Relaxed structures: Fm-3m Au(111) on Pmn21 Ag3PSe4(010)

14 cells of Au(111) on 2 of Ag3PSe4(010), with [2-31] along [100]; the film is strained by +3.6% and +2.3% in the plane and −3.9% along its normal. The learned potential PET-MAD placed the film on the substrate, for up to three pairs of terminations. DFT then relaxed up to 6 Å on each side of the interface, with the rest of the substrate held and the rest of the film rigid, and the same atoms of each slab alone.

The interface (Ag48Au70P16Se64), relaxed in r2SCAN+rVV10:
198
Lattice="0 7.9721 0 -13.6347 0 0 0 0 51.2" pbc="T T F"
Se -9.807 1.784 6.593
Se -2.989 1.784 6.593
Se -9.803 6.195 6.592
Se -2.985 6.195 6.592
Se -12.723 7.962 7.582
Se -5.905 7.962 7.582
P -10.497 0.003 7.736
P -3.679 0.003 7.736
Ag -7.552 2.116 7.737
Ag -0.735 2.116 7.737
Ag -7.555 5.837 7.725
Ag -0.737 5.837 7.725
Ag -9.965 3.989 8.097
Ag -3.147 3.989 8.097
Se -12.836 3.983 8.625
Se -6.019 3.983 8.625
Se -9.579 0.003 9.796
Se -2.762 0.003 9.796
Ag -6.838 0 10.066
Ag -0.02 0 10.066
Se -9.247 3.985 10.629
P -7.016 3.987 10.606
Se -2.43 3.985 10.629
P -0.199 3.987 10.606
Ag -10.624 1.806 11.36
Ag -3.807 1.806 11.36
Ag -10.624 6.166 11.36
Ag -3.807 6.166 11.36
Se -13.167 2.17 11.688
Se -6.349 2.17 11.688
Se -13.167 5.802 11.688
Se -6.349 5.802 11.688
Se -9.758 1.816 13.897
Se -2.941 1.816 13.897
Se -9.758 6.157 13.897
Se -2.941 6.157 13.897
Ag -7.216 2.18 14.224
Ag -0.399 2.18 14.224
Ag -7.216 5.792 14.224
Ag -0.399 5.792 14.224
Se -12.659 0 14.973
P -10.439 0 15.016
Se -5.842 0 14.973
P -3.622 0 15.016
Ag -10.229 3.986 15.342
Ag -3.412 3.986 15.342
Se -12.914 3.986 15.716
Se -6.097 3.986 15.716
Se -9.505 0 17.034
Se -2.688 0 17.034
Ag -6.821 0 17.409
Ag -0.003 0 17.409
P -7.031 3.986 17.734
P -0.213 3.986 17.734
Se -9.251 3.986 17.778
Se -2.433 3.986 17.778
Ag -10.624 1.806 18.526
Ag -3.807 1.806 18.526
Ag -10.624 6.166 18.526
Ag -3.807 6.166 18.526
Se -13.167 2.17 18.854
Se -6.349 2.17 18.854
Se -13.167 5.802 18.854
Se -6.349 5.802 18.854
Se -9.758 1.816 21.063
Se -2.941 1.816 21.063
Se -9.758 6.157 21.063
Se -2.941 6.157 21.063
Ag -7.216 2.18 21.39
Ag -0.399 2.18 21.39
Ag -7.216 5.792 21.39
Ag -0.399 5.792 21.39
Se -12.659 0 22.139
Se -5.842 0 22.139
P -10.439 0 22.182
P -3.622 0 22.182
Ag -10.229 3.986 22.508
Ag -3.412 3.986 22.508
Se -12.914 3.986 22.883
Se -6.097 3.986 22.883
Se -9.505 0 24.2
Se -2.688 0 24.2
Ag -6.821 0 24.575
Ag -0.003 0 24.575
Se -9.251 3.986 24.944
P -7.031 3.986 24.9
Se -2.433 3.986 24.944
P -0.213 3.986 24.9
Ag -10.624 1.806 25.692
Ag -3.807 1.806 25.692
Ag -10.624 6.166 25.692
Ag -3.807 6.166 25.692
Se -13.167 2.17 26.02
Se -6.349 2.17 26.02
Se -13.167 5.802 26.02
Se -6.349 5.802 26.02
Se -9.758 1.816 28.229
Se -2.941 1.816 28.229
Se -9.758 6.157 28.229
Se -2.941 6.157 28.229
Ag -7.216 2.18 28.556
Ag -0.399 2.18 28.556
Ag -7.216 5.792 28.556
Ag -0.399 5.792 28.556
Se -12.637 0.015 29.423
P -3.62 0.001 29.358
P -10.414 7.962 29.374
Se -5.839 0.001 29.466
Ag -10.091 4.023 29.716
Ag -3.208 3.983 29.733
Se -12.807 4.021 29.945
Se -5.951 4.013 29.936
Se -9.387 7.595 31.343
Se -2.563 7.787 31.326
Ag -0.055 0.667 31.858
Ag -6.793 0.035 32.027
Se -9.034 3.446 32.042
P -6.833 3.844 31.96
P -0.012 4.312 31.985
Se -2.241 4.085 32.162
Se -12.81 6.237 32.803
Se -5.655 2.192 32.938
Ag -2.707 1.597 33.248
Se -12.659 2.641 33.195
Ag -10.124 5.589 33.179
Ag -3.58 6.306 33.245
Ag -10.131 1.103 33.283
Se -6.355 5.705 33.265
Au -3.913 0.17 35.389
Au -1.073 0.686 35.393
Au -7.967 4.88 35.391
Au -12.691 6.385 35.398
Au -9.706 7.185 35.405
Au -6.849 7.779 35.414
Au -11.743 1.186 35.536
Au -8.81 2.026 35.501
Au -5.914 2.582 35.459
Au -2.903 3.082 35.518
Au -0.032 3.526 35.492
Au -10.741 4.198 35.52
Au -4.798 5.294 35.515
Au -1.912 5.862 35.462
Au -13.066 0.124 37.724
Au -4.259 1.891 37.725
Au -6.217 4.213 37.714
Au -0.322 5.25 37.725
Au -11.068 5.934 37.726
Au -8.123 6.511 37.737
Au -5.228 7.065 37.705
Au -10.066 0.771 37.784
Au -7.147 1.377 37.751
Au -1.293 2.411 37.764
Au -11.993 3.012 37.762
Au -9.079 3.679 37.759
Au -3.262 4.738 37.77
Au -2.315 7.579 37.762
Au -8.451 0.184 40.011
Au -5.529 0.753 40.011
Au -2.607 1.323 40.011
Au -13.32 1.892 40.011
Au -10.399 2.462 40.011
Au -7.477 3.031 40.011
Au -4.555 3.601 40.011
Au -1.633 4.17 40.011
Au -12.346 4.739 40.011
Au -9.425 5.309 40.011
Au -6.503 5.878 40.011
Au -3.581 6.448 40.011
Au -0.66 7.017 40.011
Au -11.373 7.587 40.011
Au -3.903 0.176 42.286
Au -0.981 0.746 42.286
Au -11.694 1.315 42.286
Au -8.772 1.885 42.286
Au -5.851 2.454 42.286
Au -2.929 3.023 42.286
Au -0.007 3.593 42.286
Au -10.72 4.162 42.286
Au -7.799 4.732 42.286
Au -4.877 5.301 42.286
Au -1.955 5.871 42.286
Au -12.668 6.44 42.286
Au -9.746 7.01 42.286
Au -6.825 7.579 42.286
Au -12.989 0.171 44.606
Au -10.067 0.741 44.606
Au -7.145 1.31 44.606
Au -4.224 1.88 44.606
Au -1.302 2.449 44.606
Au -12.015 3.019 44.606
Au -9.093 3.588 44.606
Au -6.172 4.157 44.606
Au -3.25 4.727 44.606
Au -0.328 5.296 44.606
Au -11.041 5.866 44.606
Au -8.119 6.435 44.606
Au -5.198 7.005 44.606
Au -2.276 7.574 44.606

The strained slab of Fm-3m Au(111) alone (Au70), relaxed in r2SCAN+rVV10:
70
Lattice="0 7.9721 0 -13.6347 0 0 0 0 22.4" pbc="T T F"
Au -3.907 0.197 6.607
Au -0.985 0.767 6.607
Au -11.698 1.336 6.607
Au -8.776 1.905 6.607
Au -5.854 2.475 6.607
Au -2.933 3.044 6.607
Au -0.011 3.614 6.607
Au -10.724 4.183 6.607
Au -7.802 4.753 6.607
Au -4.881 5.322 6.607
Au -1.959 5.892 6.607
Au -12.672 6.461 6.607
Au -9.75 7.03 6.607
Au -6.828 7.6 6.607
Au -12.995 0.187 8.922
Au -10.073 0.756 8.922
Au -7.151 1.326 8.922
Au -4.23 1.895 8.922
Au -1.308 2.465 8.922
Au -12.021 3.034 8.922
Au -9.099 3.604 8.922
Au -6.177 4.173 8.922
Au -3.256 4.743 8.922
Au -0.334 5.312 8.922
Au -11.047 5.881 8.922
Au -8.125 6.451 8.922
Au -5.204 7.02 8.922
Au -2.282 7.59 8.922
Au -8.446 0.179 11.198
Au -5.524 0.749 11.198
Au -2.603 1.318 11.198
Au -13.316 1.888 11.198
Au -10.394 2.457 11.198
Au -7.472 3.027 11.198
Au -4.551 3.596 11.198
Au -1.629 4.166 11.198
Au -12.342 4.735 11.198
Au -9.42 5.304 11.198
Au -6.498 5.874 11.198
Au -3.577 6.443 11.198
Au -0.655 7.013 11.198
Au -11.368 7.582 11.198
Au -3.898 0.172 13.473
Au -0.977 0.741 13.473
Au -11.69 1.311 13.473
Au -8.768 1.88 13.473
Au -5.846 2.45 13.473
Au -2.924 3.019 13.473
Au -0.003 3.588 13.473
Au -10.716 4.158 13.473
Au -7.794 4.727 13.473
Au -4.872 5.297 13.473
Au -1.951 5.866 13.473
Au -12.663 6.436 13.473
Au -9.742 7.005 13.473
Au -6.82 7.574 13.473
Au -12.984 0.167 15.793
Au -10.062 0.736 15.793
Au -7.141 1.306 15.793
Au -4.219 1.875 15.793
Au -1.297 2.445 15.793
Au -12.01 3.014 15.793
Au -9.089 3.583 15.793
Au -6.167 4.153 15.793
Au -3.245 4.722 15.793
Au -0.323 5.292 15.793
Au -11.036 5.861 15.793
Au -8.115 6.431 15.793
Au -5.193 7 15.793
Au -2.271 7.57 15.793
